Relaxed structures from a DFT study of these cases:
- bis(ethylcyclopentadienyl)ruthenium adsorbed on a full inhibitor layer of acetic acid (bound by AcOH → C2H3O* + O* + ½ H2; 3.9 per nm²) on bare Mo(110)
- the reaction Ru(EtCp)2 → C14H17Ru* + H* (by C-H scission; Ru(EtCp)2 = bis(ethylcyclopentadienyl)ruthenium) at a full inhibitor layer of acetic acid (bound by AcOH → C2H3O* + O* + ½ H2; 3.9 per nm²) on bare Mo(110)
- the reaction Ru(EtCp)2 → Ru(EtCp)* + EtCp* (Ru(EtCp)2 = bis(ethylcyclopentadienyl)ruthenium) at a full inhibitor layer of acetic acid (bound by AcOH → C2H3O* + O* + ½ H2; 3.9 per nm²) on bare Mo(110)
- the reaction [C2H3O]* + Ru(EtCp)2 → EtCp* + [C2H3O]Ru(EtCp)* (Ru(EtCp)2 = bis(ethylcyclopentadienyl)ruthenium) at a full inhibitor layer of acetic acid (bound by AcOH → C2H3O* + O* + ½ H2; 3.9 per nm²) on bare Mo(110)
- bis(ethylcyclopentadienyl)ruthenium adsorbed on a full inhibitor layer of acetic acid (bound by AcOH → C2H3O* + O* + ½ H2; 3.9 per nm²), less one molecule per cell, on bare Mo(110)
- the reaction Ru(EtCp)2 → C14H17Ru* + H* (by C-H scission; Ru(EtCp)2 = bis(ethylcyclopentadienyl)ruthenium) at a full inhibitor layer of acetic acid (bound by AcOH → C2H3O* + O* + ½ H2; 3.9 per nm²), less one molecule per cell, on bare Mo(110)

They can include metastable forms and reference structures, such as a clean host or a free molecule. Learned potentials proposed many of the starting structures, and made any amorphous part.

A slab (C26H36Mo88O12Ru), relaxed in r2SCAN+rVV10 with the first 44 atoms held:
163
Lattice="12.9631 0 0 -6.1003 11.8623 0 0 0 27.5" pbc="T T F"
Mo 6.482 0 6
Mo 9.15 0.539 6
Mo 11.819 1.078 6
Mo 1.525 1.618 6
Mo 4.194 2.157 6
Mo 6.863 2.696 6
Mo 9.532 3.235 6
Mo -0.762 3.774 6
Mo 1.906 4.314 6
Mo 4.575 4.853 6
Mo 7.244 5.392 6
Mo -3.05 5.931 6
Mo -0.381 6.47 6
Mo 2.288 7.01 6
Mo 4.957 7.549 6
Mo 7.625 8.088 6
Mo -2.669 8.627 6
Mo 0 9.166 6
Mo 2.669 9.706 6
Mo 5.338 10.245 6
Mo -4.957 10.784 6
Mo -2.288 11.323 6
Mo 0 0 8.223
Mo 2.669 0.539 8.223
Mo 5.338 1.078 8.223
Mo 8.007 1.618 8.223
Mo 10.676 2.157 8.223
Mo 0.381 2.696 8.223
Mo 3.05 3.235 8.223
Mo 5.719 3.774 8.223
Mo 8.388 4.314 8.223
Mo -1.906 4.853 8.223
Mo 0.763 5.392 8.223
Mo 3.431 5.931 8.223
Mo 6.1 6.47 8.223
Mo 8.769 7.01 8.223
Mo -1.525 7.549 8.223
Mo 1.144 8.088 8.223
Mo 3.813 8.627 8.223
Mo 6.482 9.166 8.223
Mo -3.813 9.706 8.223
Mo -1.144 10.245 8.223
Mo 1.525 10.784 8.223
Mo 4.194 11.323 8.223
Mo 1.888 4.324 10.421
Mo 4.601 4.846 10.425
Mo 9.897 5.931 10.444
Mo 2.321 7.001 10.42
Mo 0.022 9.153 10.385
Mo 2.69 9.716 10.449
Mo 0.38 11.834 10.431
Mo 9.144 0.562 10.48
Mo 11.829 1.082 10.473
Mo 1.535 1.63 10.452
Mo 4.187 2.165 10.463
Mo 6.854 2.705 10.454
Mo 9.515 3.251 10.511
Mo -0.766 3.764 10.46
Mo 7.262 5.414 10.457
Mo -0.388 6.481 10.462
Mo 4.986 7.557 10.495
Mo 7.629 8.11 10.464
Mo -2.649 8.651 10.513
Mo 5.331 10.268 10.46
Mo -4.917 10.8 10.477
Mo -2.292 11.339 10.503
Mo 0.784 5.43 12.546
Mo 0.012 0.146 12.574
Mo 3.073 3.284 12.579
Mo 5.743 3.811 12.618
Mo 3.388 5.912 12.638
Mo -1.527 7.583 12.641
Mo 1.206 8.089 12.606
Mo 3.881 8.651 12.615
Mo 1.476 10.722 12.627
Mo 5.38 1.094 12.654
Mo 7.961 1.562 12.696
Mo 10.683 2.197 12.693
Mo 0.276 2.806 12.72
Mo 8.434 4.237 12.673
Mo -1.831 4.946 12.676
Mo 6.051 6.447 12.659
Mo 8.822 7.093 12.732
Mo 6.575 9.281 12.691
Mo -1.092 10.271 12.746
Mo 2.682 0.648 12.765
Mo -3.916 9.818 12.757
Mo 4.214 11.295 12.75
O 8.699 0.007 13.847
O 1.85 6.569 13.827
O 4.501 7.09 13.794
O 9.109 2.731 13.887
O -0.263 4.372 13.902
O 4.962 9.779 13.88
C 4.604 2.448 14.113
O 9.453 5.484 14.137
O 7.164 7.625 14.093
O -0.348 8.61 14.15
O 11.485 0.603 14.172
C -2.485 6.44 14.236
C 0.645 9.581 14.249
C -0.506 1.569 14.26
O 3.249 2.162 14.322
C 8.105 8.643 14.308
C -2.024 11.269 14.324
O -3.401 11.145 14.368
H 6.038 3.933 14.862
C 5.25 3.227 15.229
H 2.337 4.48 15.551
H 5.642 0.07 15.668
C -0.056 1.803 15.666
H 0.796 2.483 15.704
C -2.077 6.595 15.67
C 1.165 9.697 15.651
H 1.825 10.56 15.745
C -1.516 11.672 15.68
H 4.526 3.827 15.789
H -1.497 7.502 15.827
C 8.262 8.875 15.781
H 5.799 2.562 15.904
H 5.671 6.087 15.947
H 4.268 8.358 15.858
H 1.738 8.794 15.898
H -1.454 5.738 15.954
H 0.934 6.696 16.041
H -3.779 9.404 16.009
H 3.997 0.645 16.071
H 0.224 0.85 16.128
H 7.418 9.477 16.137
H -0.875 2.242 16.245
H -2.958 6.601 16.315
H 8.226 7.923 16.316
H 0.348 9.778 16.372
H -1.661 10.826 16.364
C 2.087 4.857 16.533
C 1.332 6.038 16.796
C 5.281 6.612 16.805
C 4.525 7.821 16.757
H 4.369 10.707 16.88
Ru 3.317 6.249 17.684
C 2.425 4.264 17.788
H 2.99 3.354 17.932
C 4.301 10.719 17.971
C 4.213 8.217 18.096
H 2.517 9.52 18.092
C 1.192 6.188 18.212
C 5.44 6.244 18.176
H 0.472 8.174 18.296
H 3.807 11.646 18.267
H 5.32 10.735 18.366
H 5.967 5.378 18.548
C 3.538 9.496 18.486
C 1.876 5.084 18.823
H -0.658 6.975 18.888
C 0.403 7.259 18.895
C 4.781 7.234 18.97
H 3.449 9.54 19.575
H 1.963 4.901 19.883
H 4.723 7.248 20.049
C 0.842 7.541 20.325
H 1.906 7.783 20.356
H 0.284 8.377 20.749
H 0.677 6.674 20.968

A slab (C26H36Mo88O12Ru), relaxed in r2SCAN+rVV10 with the first 44 atoms held:
163
Lattice="12.9631 0 0 -6.1003 11.8623 0 0 0 27.5" pbc="T T F"
Mo 6.482 0 6
Mo 9.15 0.539 6
Mo 11.819 1.078 6
Mo 1.525 1.618 6
Mo 4.194 2.157 6
Mo 6.863 2.696 6
Mo 9.532 3.235 6
Mo -0.762 3.774 6
Mo 1.906 4.314 6
Mo 4.575 4.853 6
Mo 7.244 5.392 6
Mo -3.05 5.931 6
Mo -0.381 6.47 6
Mo 2.288 7.01 6
Mo 4.957 7.549 6
Mo 7.625 8.088 6
Mo -2.669 8.627 6
Mo 0 9.166 6
Mo 2.669 9.706 6
Mo 5.338 10.245 6
Mo -4.957 10.784 6
Mo -2.288 11.323 6
Mo 0 0 8.223
Mo 2.669 0.539 8.223
Mo 5.338 1.078 8.223
Mo 8.007 1.618 8.223
Mo 10.676 2.157 8.223
Mo 0.381 2.696 8.223
Mo 3.05 3.235 8.223
Mo 5.719 3.774 8.223
Mo 8.388 4.314 8.223
Mo -1.906 4.853 8.223
Mo 0.763 5.392 8.223
Mo 3.431 5.931 8.223
Mo 6.1 6.47 8.223
Mo 8.769 7.01 8.223
Mo -1.525 7.549 8.223
Mo 1.144 8.088 8.223
Mo 3.813 8.627 8.223
Mo 6.482 9.166 8.223
Mo -3.813 9.706 8.223
Mo -1.144 10.245 8.223
Mo 1.525 10.784 8.223
Mo 4.194 11.323 8.223
Mo 1.887 4.324 10.423
Mo 4.6 4.846 10.425
Mo 9.897 5.932 10.444
Mo 2.321 7.001 10.421
Mo 0.023 9.153 10.385
Mo 2.69 9.716 10.449
Mo 0.38 11.835 10.431
Mo 9.144 0.562 10.479
Mo 11.829 1.082 10.472
Mo 1.535 1.631 10.453
Mo 4.186 2.166 10.463
Mo 6.854 2.705 10.453
Mo 9.515 3.251 10.511
Mo -0.766 3.764 10.459
Mo 7.263 5.415 10.457
Mo -0.387 6.48 10.462
Mo 4.985 7.557 10.495
Mo 7.63 8.11 10.464
Mo -2.649 8.651 10.513
Mo 5.331 10.269 10.46
Mo -4.916 10.8 10.476
Mo -2.291 11.339 10.503
Mo 0.784 5.431 12.549
Mo 0.013 0.146 12.571
Mo 3.075 3.285 12.582
Mo 5.743 3.811 12.616
Mo 3.386 5.913 12.639
Mo -1.528 7.585 12.64
Mo 1.206 8.089 12.608
Mo 3.881 8.653 12.614
Mo 1.476 10.723 12.627
Mo 5.379 1.095 12.654
Mo 7.96 1.563 12.695
Mo 10.68 2.198 12.69
Mo 0.271 2.806 12.721
Mo 8.431 4.24 12.673
Mo -1.83 4.945 12.675
Mo 6.05 6.447 12.658
Mo 8.82 7.094 12.73
Mo 6.576 9.282 12.691
Mo -1.091 10.272 12.746
Mo 2.682 0.648 12.766
Mo -3.914 9.818 12.758
Mo 4.215 11.297 12.75
O 8.7 0.01 13.846
O 1.847 6.568 13.832
O 4.5 7.092 13.792
O 9.109 2.733 13.886
O -0.264 4.373 13.905
O 4.962 9.779 13.878
C 4.602 2.447 14.116
O 9.451 5.486 14.135
O 7.163 7.628 14.09
O 11.501 0.59 14.177
C -2.481 6.437 14.231
O -0.345 8.613 14.152
C -0.509 1.573 14.261
O 3.247 2.16 14.322
C 8.106 8.645 14.309
C 0.648 9.584 14.25
C -2.024 11.268 14.325
O -3.401 11.145 14.368
H 6.046 3.909 14.88
C 5.244 3.217 15.241
H 2.302 4.502 15.607
H 5.642 0.066 15.67
C -0.057 1.812 15.667
H 0.77 2.521 15.704
C -2.067 6.587 15.664
C 1.17 9.704 15.652
H 1.808 10.583 15.748
C -1.516 11.668 15.681
H 4.522 3.826 15.792
H -1.481 7.491 15.819
C 8.259 8.874 15.782
H 5.776 2.545 15.922
H -1.45 5.726 15.946
H 5.704 6.06 15.869
H 4.335 8.36 15.856
H 1.768 8.816 15.891
H -3.791 9.417 16.012
H 3.997 0.639 16.075
H 0.262 0.865 16.117
H 0.992 6.765 16.137
H 7.405 9.461 16.141
H -0.888 2.215 16.256
H -2.948 6.6 16.31
H 8.237 7.92 16.315
H 0.353 9.76 16.377
H -1.66 10.82 16.364
C 2.101 4.89 16.596
C 5.359 6.586 16.745
C 4.623 7.809 16.738
C 1.396 6.097 16.882
H 4.716 10.743 17.075
Ru 3.419 6.253 17.691
C 2.472 4.293 17.841
H 3.017 3.368 17.967
H 2.736 9.568 18.038
C 5.556 6.196 18.106
C 4.363 8.191 18.093
C 4.573 10.684 18.157
C 1.33 6.265 18.303
H 6.073 5.311 18.449
H -1.385 6.808 18.397
H 0.661 8.274 18.442
C 3.713 9.469 18.519
H 4.105 11.613 18.487
H 5.559 10.614 18.622
C 1.996 5.139 18.892
C 4.943 7.188 18.936
C 0.617 7.355 19.035
C -0.843 6.998 19.325
H 3.528 9.441 19.597
H -0.906 6.094 19.934
H -1.35 7.804 19.858
H 2.123 4.97 19.952
H 4.91 7.183 20.016
H 1.14 7.566 19.972

A slab (C26H36Mo88O12Ru), relaxed in r2SCAN+rVV10 with the first 44 atoms held:
163
Lattice="12.9631 0 0 -6.1003 11.8623 0 0 0 27.5" pbc="T T F"
Mo 6.482 0 6
Mo 9.15 0.539 6
Mo 11.819 1.078 6
Mo 1.525 1.618 6
Mo 4.194 2.157 6
Mo 6.863 2.696 6
Mo 9.532 3.235 6
Mo -0.762 3.774 6
Mo 1.906 4.314 6
Mo 4.575 4.853 6
Mo 7.244 5.392 6
Mo -3.05 5.931 6
Mo -0.381 6.47 6
Mo 2.288 7.01 6
Mo 4.957 7.549 6
Mo 7.625 8.088 6
Mo -2.669 8.627 6
Mo 0 9.166 6
Mo 2.669 9.706 6
Mo 5.338 10.245 6
Mo -4.957 10.784 6
Mo -2.288 11.323 6
Mo 0 0 8.223
Mo 2.669 0.539 8.223
Mo 5.338 1.078 8.223
Mo 8.007 1.618 8.223
Mo 10.676 2.157 8.223
Mo 0.381 2.696 8.223
Mo 3.05 3.235 8.223
Mo 5.719 3.774 8.223
Mo 8.388 4.314 8.223
Mo -1.906 4.853 8.223
Mo 0.763 5.392 8.223
Mo 3.431 5.931 8.223
Mo 6.1 6.47 8.223
Mo 8.769 7.01 8.223
Mo -1.525 7.549 8.223
Mo 1.144 8.088 8.223
Mo 3.813 8.627 8.223
Mo 6.482 9.166 8.223
Mo -3.813 9.706 8.223
Mo -1.144 10.245 8.223
Mo 1.525 10.784 8.223
Mo 4.194 11.323 8.223
Mo 6.881 2.706 10.414
Mo 9.901 5.93 10.433
Mo 2.318 7.007 10.411
Mo 0.006 9.163 10.383
Mo 2.67 9.722 10.424
Mo 5.324 10.273 10.438
Mo 0.38 11.839 10.428
Mo 9.149 0.564 10.463
Mo 11.836 1.078 10.464
Mo 1.554 1.645 10.469
Mo 4.225 2.172 10.47
Mo 9.513 3.263 10.48
Mo -0.758 3.772 10.455
Mo 1.923 4.319 10.482
Mo 4.593 4.837 10.5
Mo 7.244 5.42 10.462
Mo -0.379 6.472 10.464
Mo 4.965 7.547 10.51
Mo 7.631 8.113 10.468
Mo -2.655 8.649 10.52
Mo -4.948 10.789 10.452
Mo -2.299 11.332 10.491
Mo 0.799 5.442 12.55
Mo 0.004 0.178 12.598
Mo 2.688 0.545 12.599
Mo 5.415 1.115 12.596
Mo 8.032 1.577 12.639
Mo -1.557 7.573 12.64
Mo 1.206 8.099 12.586
Mo 3.851 8.69 12.593
Mo 6.521 9.29 12.646
Mo 1.479 10.76 12.603
Mo 10.707 2.207 12.664
Mo 0.345 2.776 12.733
Mo 5.827 3.799 12.655
Mo 8.434 4.259 12.679
Mo -1.783 4.904 12.682
Mo 8.809 7.013 12.67
Mo 4.186 11.312 12.711
Mo 3.047 3.331 12.822
Mo 3.437 5.915 12.758
Mo 6.062 6.44 12.759
Mo -3.876 9.815 12.807
Mo -1.143 10.247 12.756
O 8.685 0.05 13.844
O 1.839 6.612 13.84
O 4.487 7.258 13.817
O 3.883 1.711 13.946
O 9.118 2.754 13.88
O -0.241 4.375 13.904
O 4.935 9.812 13.851
O 7.344 7.703 14.043
O 11.525 0.521 14.116
O -0.277 8.616 14.116
O 9.409 5.521 14.151
C -2.456 6.395 14.224
C 0.695 9.614 14.226
C -0.781 1.744 14.276
C 7.86 8.999 14.323
C 5.115 2.418 14.383
O -3.523 11.275 14.372
H 1.972 3.424 14.492
C -2.39 10.559 14.457
H 5.933 0.452 14.88
Ru 4.732 4.339 14.993
C 5.837 1.464 15.315
H 7.152 6.183 15.281
C 2.657 3.702 15.391
H 6.844 1.818 15.526
C 1.232 9.736 15.623
H 2.168 10.293 15.614
C -0.776 2.116 15.723
H 1.666 5.715 15.724
C -2.005 6.509 15.651
H -1.078 7.072 15.726
C 7.489 9.399 15.717
C 6.391 5.665 15.828
H -0.324 3.091 15.882
H -1.449 9.291 15.937
H 6.41 9.277 15.864
C -2.129 10.133 15.873
H -5.212 10.44 15.896
H 2.99 1.55 16.05
H 1.408 8.736 16.034
H 11.152 2.123 16.085
C 1.863 4.731 16.117
H -1.835 5.503 16.051
H 4.773 7.185 16.113
H 5.281 1.331 16.248
H 7.405 3.728 16.174
H -0.219 1.368 16.297
C 2.601 2.525 16.299
C 5.184 6.218 16.35
H -2.777 6.994 16.258
H 0.533 10.258 16.284
C 6.542 4.352 16.352
H -3.068 9.887 16.371
H -1.692 10.979 16.417
H 8 8.767 16.454
C 5.445 4.079 17.218
C 4.606 5.238 17.17
C 1.469 4.226 17.31
C 1.929 2.85 17.432
H 1.654 0.083 17.546
H 3.672 5.331 17.698
H 7.16 1.883 17.828
H 4.647 2.189 17.864
H 0.904 4.755 18.069
C 5.315 2.974 18.225
H 3.18 0.469 18.333
C 2.094 0.532 18.44
C 1.636 1.973 18.604
C 6.651 2.379 18.656
H 0.555 1.998 18.793
H 7.32 3.152 19.04
H 4.804 3.391 19.099
H -4.293 11.787 19.3
H 6.503 1.637 19.442
H 2.09 2.407 19.506

A slab (C26H36Mo88O12Ru), relaxed in r2SCAN+rVV10 with the first 44 atoms held:
163
Lattice="12.9631 0 0 -6.1003 11.8623 0 0 0 27.5" pbc="T T F"
Mo 6.482 0 6
Mo 9.15 0.539 6
Mo 11.819 1.078 6
Mo 1.525 1.618 6
Mo 4.194 2.157 6
Mo 6.863 2.696 6
Mo 9.532 3.235 6
Mo -0.762 3.774 6
Mo 1.906 4.314 6
Mo 4.575 4.853 6
Mo 7.244 5.392 6
Mo -3.05 5.931 6
Mo -0.381 6.47 6
Mo 2.288 7.01 6
Mo 4.957 7.549 6
Mo 7.625 8.088 6
Mo -2.669 8.627 6
Mo 0 9.166 6
Mo 2.669 9.706 6
Mo 5.338 10.245 6
Mo -4.957 10.784 6
Mo -2.288 11.323 6
Mo 0 0 8.223
Mo 2.669 0.539 8.223
Mo 5.338 1.078 8.223
Mo 8.007 1.618 8.223
Mo 10.676 2.157 8.223
Mo 0.381 2.696 8.223
Mo 3.05 3.235 8.223
Mo 5.719 3.774 8.223
Mo 8.388 4.314 8.223
Mo -1.906 4.853 8.223
Mo 0.763 5.392 8.223
Mo 3.431 5.931 8.223
Mo 6.1 6.47 8.223
Mo 8.769 7.01 8.223
Mo -1.525 7.549 8.223
Mo 1.144 8.088 8.223
Mo 3.813 8.627 8.223
Mo 6.482 9.166 8.223
Mo -3.813 9.706 8.223
Mo -1.144 10.245 8.223
Mo 1.525 10.784 8.223
Mo 4.194 11.323 8.223
Mo 1.909 4.313 10.443
Mo 4.621 4.866 10.434
Mo 9.901 5.931 10.434
Mo 2.322 7.003 10.418
Mo 0.014 9.164 10.395
Mo 2.677 9.723 10.438
Mo 5.318 10.26 10.43
Mo 9.152 0.558 10.462
Mo 11.822 1.077 10.453
Mo 1.532 1.621 10.452
Mo 4.211 2.172 10.471
Mo 6.873 2.712 10.455
Mo 9.519 3.254 10.495
Mo -0.761 3.764 10.457
Mo 7.243 5.4 10.497
Mo -0.386 6.477 10.461
Mo 4.977 7.56 10.502
Mo 7.632 8.102 10.471
Mo -2.653 8.65 10.513
Mo -4.941 10.787 10.453
Mo -2.29 11.318 10.474
Mo 0.38 11.853 10.452
Mo -0.048 0.135 12.542
Mo 0.791 5.435 12.542
Mo 5.339 1.13 12.629
Mo 3.132 3.325 12.557
Mo -1.551 7.59 12.638
Mo 1.187 8.112 12.604
Mo 3.851 8.661 12.612
Mo 6.501 9.296 12.635
Mo 1.484 10.752 12.616
Mo 2.7 0.555 12.67
Mo 8.033 1.576 12.676
Mo 10.689 2.198 12.683
Mo 0.257 2.789 12.708
Mo 8.474 4.272 12.676
Mo -1.786 4.912 12.673
Mo 3.402 5.912 12.665
Mo 8.809 7.025 12.674
Mo 4.171 11.335 12.738
Mo 5.738 3.867 12.832
Mo 6.057 6.413 12.779
Mo -3.875 9.806 12.782
Mo -1.143 10.268 12.772
H 6.503 2.203 13.714
O 1.841 6.571 13.822
O 4.466 7.161 13.822
O 8.686 0.008 13.888
O 9.144 2.76 13.898
O -0.227 4.371 13.91
O 4.911 9.797 13.859
O 7.322 7.689 14.023
O 9.493 5.51 14.142
O -0.29 8.634 14.124
O 11.491 0.555 14.183
C -0.533 1.556 14.243
C 3.966 1.692 14.163
O 2.682 2.131 14.221
C -2.414 6.433 14.221
C 0.679 9.636 14.242
C 7.84 8.987 14.287
O -3.525 11.196 14.386
C -2.416 10.438 14.469
C 5.823 4.761 14.891
H 5.401 0.7 15.431
H 3.742 4.055 15.42
C 4.518 1.339 15.498
H 7.68 5.908 15.482
C -0.071 1.799 15.646
C -1.908 6.497 15.632
C 1.19 9.787 15.646
H 2.167 10.268 15.632
H 0.583 2.667 15.705
C 4.616 4.633 15.689
C 6.666 5.628 15.713
H -1.082 7.196 15.722
C 7.478 9.412 15.673
H 6.395 9.328 15.81
C -2.262 9.858 15.85
H -5.18 10.441 15.849
H -1.557 5.502 15.923
H 0.473 0.923 16.016
H 4.807 2.249 16.034
H -2.961 9.034 15.986
H -1.268 9.474 16.037
H 3.738 0.83 16.07
H 1.275 8.804 16.119
H 9.803 3.344 16.211
H 7.794 1.486 16.292
H -0.943 1.96 16.284
H -2.713 6.789 16.315
H 0.528 10.411 16.256
H 7.964 8.771 16.416
H -2.506 10.62 16.594
C 4.689 5.429 16.86
C 5.961 6.072 16.884
Ru 6.306 3.946 16.971
C 7.501 2.091 17.141
C 9.596 3.678 17.232
H 9.591 4.77 17.21
H 3.912 5.524 17.604
H 6.238 8.048 17.589
C 8.245 3.203 17.651
H 5.571 1.179 17.826
C 6.327 1.939 17.937
H -1.302 3.579 17.917
C 6.434 7.029 17.935
H 7.522 6.944 18.031
H 10.725 2.11 18.233
C 10.677 3.201 18.204
C 7.51 3.732 18.758
C 6.32 2.962 18.929
H 10.465 3.547 19.217
H 4.698 7.072 19.234
C 5.765 6.849 19.292
H 7.814 4.581 19.354
H 5.563 3.111 19.683
H 5.87 5.827 19.657
H 6.2 7.527 20.029

A slab (C26H36Mo88O12Ru), relaxed in r2SCAN+rVV10 with the first 44 atoms held:
163
Lattice="12.9631 0 0 -6.1003 11.8623 0 0 0 27.5" pbc="T T F"
Mo 6.482 0 6
Mo 9.15 0.539 6
Mo 11.819 1.078 6
Mo 1.525 1.618 6
Mo 4.194 2.157 6
Mo 6.863 2.696 6
Mo 9.532 3.235 6
Mo -0.762 3.774 6
Mo 1.906 4.314 6
Mo 4.575 4.853 6
Mo 7.244 5.392 6
Mo -3.05 5.931 6
Mo -0.381 6.47 6
Mo 2.288 7.01 6
Mo 4.957 7.549 6
Mo 7.625 8.088 6
Mo -2.669 8.627 6
Mo 0 9.166 6
Mo 2.669 9.706 6
Mo 5.338 10.245 6
Mo -4.957 10.784 6
Mo -2.288 11.323 6
Mo 0 0 8.223
Mo 2.669 0.539 8.223
Mo 5.338 1.078 8.223
Mo 8.007 1.618 8.223
Mo 10.676 2.157 8.223
Mo 0.381 2.696 8.223
Mo 3.05 3.235 8.223
Mo 5.719 3.774 8.223
Mo 8.388 4.314 8.223
Mo -1.906 4.853 8.223
Mo 0.763 5.392 8.223
Mo 3.431 5.931 8.223
Mo 6.1 6.47 8.223
Mo 8.769 7.01 8.223
Mo -1.525 7.549 8.223
Mo 1.144 8.088 8.223
Mo 3.813 8.627 8.223
Mo 6.482 9.166 8.223
Mo -3.813 9.706 8.223
Mo -1.144 10.245 8.223
Mo 1.525 10.784 8.223
Mo 4.194 11.323 8.223
Mo 1.911 4.311 10.446
Mo 4.622 4.866 10.436
Mo 9.902 5.931 10.433
Mo 2.323 7.004 10.416
Mo 0.013 9.162 10.396
Mo 2.676 9.724 10.439
Mo 5.318 10.262 10.429
Mo 0.38 11.849 10.449
Mo 9.15 0.557 10.458
Mo 11.824 1.076 10.451
Mo 1.533 1.62 10.454
Mo 4.21 2.169 10.473
Mo 6.869 2.712 10.456
Mo 9.519 3.254 10.488
Mo -0.759 3.763 10.454
Mo 7.244 5.402 10.493
Mo -0.384 6.476 10.461
Mo 4.976 7.563 10.499
Mo 7.634 8.104 10.47
Mo -2.652 8.652 10.514
Mo -4.938 10.792 10.46
Mo -2.291 11.318 10.483
Mo -0.044 0.14 12.549
Mo 0.793 5.433 12.539
Mo 5.326 1.14 12.641
Mo 3.137 3.324 12.556
Mo -1.555 7.587 12.643
Mo 1.193 8.109 12.603
Mo 3.854 8.657 12.61
Mo 6.506 9.296 12.632
Mo 1.48 10.746 12.619
Mo 2.703 0.561 12.691
Mo 8.028 1.571 12.666
Mo 10.692 2.194 12.671
Mo 0.262 2.783 12.71
Mo 8.471 4.271 12.662
Mo -1.778 4.906 12.671
Mo 3.403 5.914 12.663
Mo 8.807 7.035 12.665
Mo 4.175 11.332 12.733
Mo 5.745 3.868 12.818
Mo 6.057 6.405 12.785
Mo -3.873 9.808 12.802
Mo -1.143 10.271 12.775
H 6.496 2.187 13.717
O 1.842 6.567 13.822
O 4.462 7.158 13.828
O 8.686 0.003 13.881
O 9.148 2.755 13.875
O -0.22 4.367 13.909
O 4.913 9.795 13.853
O 7.313 7.709 14.004
O 9.49 5.509 14.115
O -0.286 8.604 14.116
O 11.485 0.559 14.183
C 3.977 1.681 14.212
O 2.698 2.142 14.231
C -2.401 6.412 14.219
C 0.657 9.629 14.246
C -0.557 1.575 14.253
C 7.832 8.998 14.3
O -3.52 11.196 14.408
C -2.412 10.433 14.48
C 5.955 4.837 14.846
H 3.945 4.007 15.444
H 7.799 6.023 15.42
H 5.314 0.634 15.53
C 4.469 1.321 15.574
C -1.926 6.434 15.643
C -0.143 1.851 15.667
H 0.593 2.65 15.718
C 4.818 4.584 15.712
C 6.819 5.671 15.684
H -0.977 6.959 15.734
C 7.429 9.404 15.681
C 1.15 9.773 15.656
H 2.056 10.377 15.672
H 7.556 1.215 15.787
H 6.349 9.272 15.804
H -1.52 9.052 15.882
C -2.215 9.881 15.863
H -5.277 10.446 15.862
H -1.788 5.403 15.986
H 0.281 0.945 16.113
H 3.644 0.858 16.121
H 4.797 2.213 16.115
H 1.366 8.783 16.071
H -1.025 2.137 16.249
H 9.39 3.117 16.165
H -2.67 6.915 16.288
H -3.168 9.566 16.284
H 0.407 10.257 16.297
H 7.929 8.78 16.429
H -1.825 10.671 16.513
C 7.605 1.867 16.647
Ru 6.653 3.857 16.765
C 8.597 2.874 16.855
C 4.954 5.26 16.95
C 6.188 5.971 16.935
C 6.729 1.877 17.769
H 4.235 5.244 17.755
H 6.384 7.909 17.754
H 5.879 1.231 17.927
H 9.574 5.237 17.995
C 6.688 6.888 18.007
H 7.783 6.886 17.999
C 8.343 3.511 18.108
C 7.173 2.896 18.663
H 11.026 3.326 18.717
C 9.221 4.532 18.754
C 10.425 3.881 19.439
C 6.167 6.561 19.401
H 8.648 5.11 19.483
H 5.087 6.705 19.46
H 6.72 3.146 19.612
H 6.378 5.525 19.667
H -1.9 4.632 19.908
H 6.626 7.212 20.148
H 10.101 3.179 20.21
